Relaxed surfaces of SrAg2Au4 (I4/mmm)

Miller indices refer to the conventional cell with roughly a = 7.3 Å, c = 5.5 Å. A slab's termination, or an adsorbate's site, needn't be the most stable one. Unless it was free, the lattice is the bulk crystal's, which may come from another functional.

A (110) slab (4 Ag, 8 Au and 2 Sr atoms), relaxed in RPBE with the first 7 atoms held:
14
Lattice="5.5515 0 0 2.7757 5.2376 0 0 0 23.8376" pbc="T T F"
Au 5.551 2.072 6.436
Au 2.776 3.165 6.436
Sr 2.776 0 6.486
Au 0 0 8.488
Ag 1.388 2.619 9.069
Ag 4.164 2.619 9.069
Au 2.776 0 9.65
Sr 0 0 11.7
Au 2.776 1.989 11.693
Au 5.551 3.248 11.693
Au 2.776 0 14.14
Ag 1.388 2.619 14.194
Ag 4.164 2.619 14.194
Au 0 0 14.737

A (110) slab with Cl added as an adsorbate (4 Ag, 8 Au, 1 Cl and 2 Sr atoms), relaxed in RPBE with the first 7 atoms held:
15
Lattice="5.5515 0 0 2.7757 5.2376 0 0 0 23.8376" pbc="T T F"
Au 0 0 6.612
Ag 1.388 2.619 7.139
Ag 4.164 2.619 7.139
Au 2.776 0 7.189
Sr 0 0 9.65
Au 2.776 2.038 9.65
Au 5.551 3.2 9.65
Au 2.776 0.002 11.776
Ag 4.163 2.623 12.155
Ag 6.94 2.623 12.155
Au 5.551 0.006 12.871
Au 5.551 2.381 14.686
Au 2.776 2.876 14.687
Sr 2.776 0.009 16.004
Cl 5.551 0.012 17.16

A (110) slab with Cl added as an adsorbate (4 Ag, 8 Au, 1 Cl and 2 Sr atoms), relaxed in RPBE with the first 7 atoms held:
15
Lattice="5.5515 0 0 2.7757 5.2376 0 0 0 23.8376" pbc="T T F"
Au 0 0 6.612
Ag 1.388 2.619 7.139
Ag 4.164 2.619 7.139
Au 2.776 0 7.189
Sr 0 0 9.65
Au 2.776 2.038 9.65
Au 5.551 3.2 9.65
Au 5.553 5.209 11.75
Ag 1.391 2.562 12.198
Ag 4.163 2.557 12.194
Au 2.78 5.119 12.938
Au 5.547 2.064 14.695
Au 2.779 3.213 14.906
Sr 5.553 5.227 15.15
Cl 2.75 1.942 17.186

A (110) slab (4 Ag, 8 Au and 2 Sr atoms), relaxed in RPBE with the first 7 atoms held:
14
Lattice="5.5515 0 0 2.7757 5.2376 0 0 0 23.8376" pbc="T T F"
Au 0 0 6.612
Ag 1.388 2.619 7.139
Ag 4.164 2.619 7.139
Au 2.776 0 7.189
Sr 0 0 9.65
Au 2.776 2.038 9.65
Au 5.551 3.2 9.65
Au 2.776 0 11.706
Ag 1.388 2.619 12.239
Ag 4.164 2.619 12.239
Au 0 0 12.904
Sr 2.776 0.001 14.868
Au 5.551 2.076 14.929
Au 2.776 3.163 14.929
